Relaxed point defects in PbTi15O32 (P-4m2)

Each is one defect in a periodic cell, named by the atoms that it adds and removes. Nearby atoms may have rearranged, and its site needn't be the most stable one. Unless it was free, the lattice is the bulk crystal's, which may come from another functional.

One O vacancy (O63Pb2Ti30), relaxed in r2SCAN:
95
Lattice="-7.5894 -7.5894 0 7.5894 -7.5894 0 0 22.7681 9.7439" pbc="T T T"
Ti 3.773 -11.375 0.002
Ti -0.029 -11.348 0.028
Pb -7.449 -7.589 0.031
Ti 3.973 -7.589 0.025
Ti -0.029 -3.83 0.028
Ti 3.773 -3.804 0.002
Pb 0.841 -7.589 0.109
O -3.769 -9.5 0.43
O 3.691 -9.455 0.441
O -3.769 -5.679 0.43
O 3.691 -5.723 0.441
O -0.073 -9.567 0.549
O -0.073 -5.612 0.549
O 0.014 -13.173 0.553
O 0.014 -2.006 0.553
O -3.829 -3.782 1.992
O 3.761 -3.808 1.992
O -3.832 0 2.032
O 3.776 0 1.973
O -0.079 -3.789 2.119
O -0.079 3.789 2.119
O -0.033 -7.589 2.241
O -0.035 0 2.178
Ti -3.849 -5.687 2.414
Ti 3.74 -1.902 2.414
Ti -0.121 -5.697 2.503
Ti -0.083 -1.95 2.548
Ti -3.861 -1.9 2.472
Ti -3.861 1.9 2.472
Ti -0.083 1.95 2.548
Ti -0.121 5.697 2.503
O -1.973 -5.679 2.905
O 1.851 -5.679 2.888
O -5.739 -1.91 2.888
O -1.966 -1.901 2.908
O 1.878 -1.939 2.868
O 5.616 -1.91 2.905
O -1.966 1.901 2.908
O 1.878 1.939 2.868
O 3.754 1.942 4.442
O -3.835 5.648 4.442
O -0.039 -1.921 4.489
O -3.842 1.902 4.464
O -0.039 1.921 4.489
O -0.071 5.679 4.504
O 3.747 5.688 4.464
O -0.071 9.499 4.504
Ti 1.877 -2.01 4.826
Ti 1.877 2.01 4.826
Ti 1.824 5.705 4.846
Ti 1.824 9.473 4.846
Ti -1.968 1.866 4.907
Ti 5.616 1.944 4.905
Ti -1.973 5.645 4.905
Ti 5.622 5.723 4.907
O 1.928 0 5.151
O 1.885 7.589 5.246
O -1.919 0 5.28
O -5.744 3.762 5.276
O -1.953 3.787 5.332
O 1.846 3.827 5.276
O 5.637 3.803 5.332
O -1.976 7.589 5.308
O -5.661 9.524 6.811
O 1.929 13.244 6.811
O -2.002 5.69 6.894
O 1.904 5.689 6.856
O -2.002 9.489 6.894
O 1.904 9.489 6.856
O 5.73 9.487 6.893
O -1.86 13.281 6.893
Ti -5.68 7.589 6.96
Ti -1.825 7.589 7.213
Ti 2.098 7.589 7.21
Ti 1.883 3.819 7.319
Ti -1.915 11.401 7.33
Ti 1.883 11.36 7.319
Ti 5.674 11.367 7.33
Ti -1.739 15.179 7.369
O 0.149 15.179 7.534
O -0.024 7.589 7.574
O 3.881 7.589 7.602
O 3.771 11.342 7.746
O -3.819 11.426 7.746
O -0.021 3.812 7.761
O -0.021 11.367 7.761
O -4.031 7.589 7.928
O -5.489 15.179 9.152
O -1.859 15.179 9.235
O -1.933 11.334 9.316
O 1.878 11.416 9.301
O 5.665 15.179 9.265
O 1.878 18.941 9.301
O -1.933 19.023 9.316
Ti -3.626 15.179 9.728
